Relaxed structures: Pca21 Bi2MoO6(100) on P63mc ZnO(11-20)

1 cell of Bi2MoO6(100) on 3 of ZnO(11-20), with [001] along [1-100]; the film is strained by +2.3% and −3.6% in the plane and +1.7% along its normal. The learned potential PET-MAD placed the film on the substrate, for up to three pairs of terminations. DFT then relaxed up to 6 Å on each side of the interface, with the rest of the substrate held and the rest of the film rigid, and the same atoms of each slab alone.

The interface (28 Bi, 14 Mo, 168 O and 84 Zn atoms), relaxed in r2SCAN+rVV10:
294
Lattice="0 5.5981 0 -15.6056 0 0 0 0 57.6" pbc="T T F"
O -12.363 0.98 7.285
O -7.161 0.98 7.285
O -1.959 0.98 7.285
O -14.964 4.628 7.287
O -9.762 4.628 7.287
O -4.56 4.628 7.287
Zn -10.541 0.711 7.53
Zn -5.339 0.711 7.53
Zn -0.137 0.711 7.53
Zn -13.14 4.895 7.533
Zn -7.938 4.895 7.533
Zn -2.737 4.895 7.533
O -14.975 1.843 8.906
O -9.773 1.843 8.906
O -4.571 1.843 8.906
Zn -13.005 1.911 8.855
Zn -7.803 1.911 8.855
Zn -2.601 1.911 8.855
Zn -10.404 3.692 8.854
Zn -5.202 3.692 8.854
Zn 0 3.692 8.854
O -12.373 3.761 8.905
O -7.171 3.761 8.905
O -1.97 3.761 8.905
O -12.387 0.95 10.502
Zn -10.413 0.916 10.536
O -7.186 0.95 10.502
Zn -5.211 0.916 10.536
O -1.984 0.95 10.502
Zn -0.009 0.916 10.536
O -14.988 4.651 10.503
Zn -13.013 4.683 10.538
O -9.786 4.651 10.503
Zn -7.811 4.683 10.538
O -4.584 4.651 10.503
Zn -2.61 4.683 10.538
O -14.978 1.866 12.125
Zn -13.003 1.866 12.125
O -9.776 1.866 12.125
Zn -7.801 1.866 12.125
O -4.574 1.866 12.125
Zn -2.599 1.866 12.125
Zn -15.604 3.732 12.125
O -12.377 3.732 12.125
Zn -10.402 3.732 12.125
O -7.175 3.732 12.125
Zn -5.2 3.732 12.125
O -1.974 3.732 12.125
Zn -15.604 0.933 13.741
O -12.377 0.933 13.741
Zn -10.402 0.933 13.741
O -7.175 0.933 13.741
Zn -5.2 0.933 13.741
O -1.974 0.933 13.741
O -14.978 4.665 13.741
Zn -13.003 4.665 13.741
O -9.776 4.665 13.741
Zn -7.801 4.665 13.741
O -4.574 4.665 13.741
Zn -2.599 4.665 13.741
O -14.978 1.866 15.357
Zn -13.003 1.866 15.357
O -9.776 1.866 15.357
Zn -7.801 1.866 15.357
O -4.574 1.866 15.357
Zn -2.599 1.866 15.357
Zn -15.604 3.732 15.357
O -12.377 3.732 15.357
Zn -10.402 3.732 15.357
O -7.175 3.732 15.357
Zn -5.2 3.732 15.357
O -1.974 3.732 15.357
Zn -15.604 0.933 16.973
O -12.377 0.933 16.973
Zn -10.402 0.933 16.973
O -7.175 0.933 16.973
Zn -5.2 0.933 16.973
O -1.974 0.933 16.973
O -14.978 4.665 16.973
Zn -13.003 4.665 16.973
O -9.776 4.665 16.973
Zn -7.801 4.665 16.973
O -4.574 4.665 16.973
Zn -2.599 4.665 16.973
O -14.978 1.866 18.589
Zn -13.003 1.866 18.589
O -9.776 1.866 18.589
Zn -7.801 1.866 18.589
O -4.574 1.866 18.589
Zn -2.599 1.866 18.589
Zn -15.604 3.732 18.589
O -12.377 3.732 18.589
Zn -10.402 3.732 18.589
O -7.175 3.732 18.589
Zn -5.2 3.732 18.589
O -1.974 3.732 18.589
Zn -15.604 0.933 20.205
O -12.377 0.933 20.205
Zn -10.402 0.933 20.205
O -7.175 0.933 20.205
Zn -5.2 0.933 20.205
O -1.974 0.933 20.205
O -14.978 4.665 20.205
Zn -13.003 4.665 20.205
O -9.776 4.665 20.205
Zn -7.801 4.665 20.205
O -4.574 4.665 20.205
Zn -2.599 4.665 20.205
O -14.978 1.866 21.821
Zn -13.003 1.866 21.821
O -9.776 1.866 21.821
Zn -7.801 1.866 21.821
O -4.574 1.866 21.821
Zn -2.599 1.866 21.821
Zn -15.604 3.732 21.821
O -12.377 3.732 21.821
Zn -10.402 3.732 21.821
O -7.175 3.732 21.821
Zn -5.2 3.732 21.821
O -1.974 3.732 21.821
O -12.379 0.944 23.447
Zn -10.406 0.945 23.436
Zn -5.197 0.935 23.438
O -1.977 0.93 23.431
Zn 0 0.93 23.435
O -14.977 4.666 23.425
Zn -13.005 4.676 23.432
O -9.758 4.691 23.396
Zn -7.788 4.671 23.443
O -4.572 4.67 23.42
Zn -2.595 4.665 23.436
O -7.171 0.944 23.45
O -14.987 1.852 25.042
O -9.757 1.904 25.021
Zn -2.599 1.858 25.045
Zn -10.415 3.75 24.977
Zn -5.181 3.713 25.006
O -1.989 3.726 25.042
Zn -0.017 3.708 25.01
O -4.582 1.843 25.067
Zn -13.02 1.882 25.068
Zn -7.787 1.886 25.062
O -12.384 3.749 25.055
O -7.157 3.755 25.074
O -9.756 4.74 26.535
Zn -10.409 0.989 26.642
O -15.024 4.642 26.637
O -4.526 4.646 26.626
Zn -13.073 4.715 26.645
Zn -15.582 0.913 26.709
Zn -5.187 0.879 26.708
O -1.954 0.935 26.665
O -12.368 0.951 26.677
O -7.175 0.967 26.721
Zn -7.805 4.696 26.693
Zn -2.538 4.674 26.712
Zn -5.171 3.48 27.991
Zn -10.608 3.798 28.015
Zn -2.673 2.006 28.12
Zn -0.087 3.486 28.064
O -14.901 1.818 28.248
Zn -7.83 1.959 28.244
O -9.813 2.068 28.175
O -4.523 1.769 28.289
Zn -13.022 1.857 28.318
O -1.932 3.721 28.273
O -12.535 3.813 28.283
O -7.03 3.769 28.264
O -10.009 5.152 29.31
O -11.842 1.578 29.884
O -8.248 1.507 30.145
Mo -10.088 1.092 30.157
Bi -7.476 4.247 30.568
Bi -12.572 4.133 30.658
O -10.084 3.172 31.301
O -13.99 2.777 31.402
O -14.059 5.462 31.437
O -6.031 5.568 31.419
O -6.118 2.899 31.455
O -10.213 0.433 31.799
O -2.486 5.245 31.762
O -1.037 2.026 31.901
Bi -15.404 3.93 32.619
Mo -2.288 1.074 32.734
Bi -7.165 1.327 32.686
O -8.261 4.561 32.731
Bi -13.024 1.202 32.832
O -3.947 1.716 32.93
Mo -10.009 4.001 32.894
Bi -4.876 4.115 32.852
O -11.827 4.353 33.006
O -9.793 2.648 33.973
O -14.235 2.73 34.096
O -1.952 3.128 34.085
O -6.123 0.054 34.15
O -6.129 2.822 34.233
O -14.184 5.526 34.189
O -1.747 0.369 34.31
O -9.909 5.428 34.582
O -11.827 1.707 35.244
O -3.953 4.648 35.224
Bi -12.879 3.911 35.446
Bi -4.912 1.19 35.541
Mo -2.269 4.016 35.553
Bi -15.302 1.078 35.731
Mo -10.106 1.23 35.657
Bi -7.37 3.95 35.679
O -8.334 1.783 35.904
O -0.561 4.498 35.995
O -2.607 2.7 36.693
O -10.354 3.204 36.781
O -13.926 2.736 36.946
O -6.125 0.001 36.953
O -6.123 2.799 37.033
O -13.921 5.533 37.038
O -10.349 0.405 37.207
O -2.604 5.498 37.297
O -0.557 1.694 37.993
O -8.335 4.579 38.083
Bi -7.395 1.174 38.283
Bi -15.195 3.922 38.268
Mo -10.067 4.018 38.334
Mo -2.271 1.21 38.431
Bi -12.746 1.135 38.507
Bi -4.945 3.988 38.489
O -4.001 1.764 38.727
O -11.793 4.478 38.753
O -9.81 2.676 39.447
O -1.971 3.164 39.591
O -14.027 2.722 39.729
O -6.22 5.592 39.732
O -6.219 2.792 39.821
O -14.026 5.521 39.824
O -1.972 0.367 39.963
O -9.806 5.475 40.104
O -11.793 1.673 40.798
O -4.002 4.563 40.825
Bi -12.753 3.939 41.047
Bi -4.947 1.191 41.064
Mo -2.273 4.009 41.122
Mo -10.066 1.219 41.217
Bi -15.192 1.126 41.285
Bi -7.394 3.973 41.269
O -8.334 1.783 41.47
O -0.561 4.498 41.561
O -2.607 2.7 42.259
O -10.354 3.204 42.346
O -6.125 0.001 42.518
O -13.926 2.736 42.512
O -6.123 2.799 42.598
O -13.921 5.533 42.604
O -10.349 0.405 42.772
O -2.604 5.498 42.863
O -0.557 1.694 43.559
O -8.335 4.579 43.649
Bi -7.395 1.174 43.849
Bi -15.195 3.922 43.834
Mo -10.067 4.018 43.899
Mo -2.252 1.219 44.004
Bi -4.922 3.968 44.047
Bi -12.88 1.181 44.076
O -3.97 1.825 44.362
O -11.747 4.487 44.382
O -9.669 2.725 45.075
O -1.793 3.197 45.122
O -6.202 0.002 45.324
O -14.153 2.714 45.337
O -6.202 2.811 45.392
O -14.159 5.563 45.448
O -1.902 0.36 45.482
O -9.726 5.581 45.701
O -11.808 1.78 46.101
O -3.921 4.549 46.557
Mo -10.198 1.314 46.723
Bi -4.914 1.274 46.675
Bi -12.852 3.877 46.718
Mo -2.261 3.855 46.724
Bi -7.255 4.084 46.87
Bi -15.232 1.017 46.998
O -8.53 1.773 47.461
O -0.903 4.69 47.525
O -2.496 2.416 47.665
O -10.674 3.243 47.843
O -6.186 0.038 48.043
O -13.659 2.389 48.073
O -6.108 2.733 48.114
O -10.905 0.463 48.179
O -13.873 5.369 48.279
Bi -7.345 1.348 49.202
O -8.598 4.825 49.262
Bi -12.65 1.028 49.386
Mo -10.126 3.895 49.441
O -9.706 2.451 50.302
O -11.484 4.612 50.31

The strained slab of Pca21 Bi2MoO6(100) alone (28 Bi, 14 Mo and 84 O atoms), relaxed in r2SCAN+rVV10:
126
Lattice="0 5.5981 0 -15.6056 0 0 0 0 34.56" pbc="T T F"
O -11.497 1.823 6.739
O -9.698 5.266 6.774
Mo -10.143 1.115 7.619
Bi -12.686 3.82 7.664
O -8.617 2.053 7.807
Bi -7.375 4.136 7.843
O -13.883 2.576 8.792
O -10.909 3.274 8.861
O -6.128 5.524 8.931
O -6.202 2.839 9.001
O -13.659 5.191 8.981
O -10.71 0.469 9.209
O -2.495 5.203 9.359
O -0.907 1.888 9.524
O -8.551 4.597 9.589
Bi -15.237 3.834 10.072
Bi -7.259 1.277 10.179
Mo -2.271 1.044 10.297
Mo -10.217 4.115 10.32
Bi -12.88 1.082 10.364
O -3.921 1.742 10.422
Bi -4.933 4.073 10.364
O -11.815 4.587 10.959
O -9.73 2.771 11.322
O -14.2 2.764 11.618
O -1.926 3.149 11.583
O -6.193 0.008 11.653
O -6.193 2.788 11.72
O -14.215 5.514 11.711
O -1.826 0.385 11.918
O -9.66 5.515 11.977
O -11.743 1.674 12.672
O -3.985 4.615 12.72
Bi -4.929 1.155 13.012
Bi -12.917 3.986 13.001
Mo -10.062 1.212 13.148
Mo -2.268 4.02 13.051
Bi -15.312 1.1 13.216
Bi -7.379 3.944 13.201
O -8.333 1.784 13.407
O -0.56 4.499 13.497
O -2.606 2.701 14.195
O -10.353 3.205 14.283
O -13.925 2.737 14.449
O -6.124 0.002 14.455
O -6.122 2.8 14.535
O -13.92 5.534 14.54
O -10.348 0.406 14.709
O -2.603 5.499 14.8
O -0.556 1.695 15.495
O -8.334 4.58 15.585
Bi -7.394 1.175 15.785
Bi -15.194 3.923 15.771
Mo -10.066 4.019 15.836
Mo -2.27 1.212 15.933
Bi -12.745 1.136 16.009
Bi -4.944 3.99 15.991
O -4 1.765 16.229
O -11.792 4.479 16.255
O -9.809 2.677 16.949
O -1.97 3.165 17.093
O -14.026 2.723 17.232
O -6.219 5.593 17.235
O -6.218 2.793 17.323
O -14.025 5.522 17.326
O -1.971 0.368 17.466
O -9.806 5.476 17.607
O -11.791 1.674 18.3
O -4.001 4.564 18.327
Bi -12.752 3.941 18.55
Bi -4.946 1.192 18.566
Mo -2.272 4.01 18.625
Mo -10.065 1.22 18.719
Bi -15.191 1.127 18.788
Bi -7.393 3.974 18.771
O -8.333 1.784 18.972
O -0.56 4.499 19.063
O -2.606 2.701 19.761
O -10.353 3.205 19.849
O -6.124 0.002 20.021
O -13.925 2.737 20.014
O -6.122 2.8 20.101
O -13.92 5.534 20.106
O -10.348 0.406 20.274
O -2.603 5.499 20.365
O -0.556 1.695 21.061
O -8.334 4.58 21.151
Bi -15.194 3.923 21.336
Bi -7.394 1.175 21.351
Mo -10.066 4.019 21.402
Mo -2.251 1.22 21.507
Bi -4.921 3.969 21.549
Bi -12.879 1.182 21.578
O -3.969 1.826 21.865
O -11.746 4.487 21.884
O -9.668 2.726 22.578
O -1.792 3.198 22.625
O -6.201 0.003 22.826
O -14.152 2.715 22.839
O -6.201 2.812 22.894
O -1.901 0.361 22.985
O -14.158 5.564 22.95
O -9.725 5.582 23.204
O -11.807 1.78 23.603
O -3.92 4.55 24.06
Mo -10.197 1.315 24.226
Bi -4.913 1.275 24.177
Bi -12.851 3.878 24.22
Mo -2.26 3.856 24.226
Bi -7.254 4.085 24.373
Bi -15.231 1.018 24.5
O -8.529 1.774 24.963
O -0.902 4.691 25.027
O -2.495 2.417 25.167
O -10.673 3.244 25.346
O -6.185 0.039 25.545
O -13.658 2.39 25.575
O -6.107 2.734 25.616
O -10.903 0.464 25.682
O -13.872 5.37 25.781
Bi -7.344 1.349 26.704
O -8.597 4.826 26.764
Bi -12.649 1.03 26.889
Mo -10.125 3.896 26.944
O -9.705 2.452 27.804
O -11.483 4.613 27.813
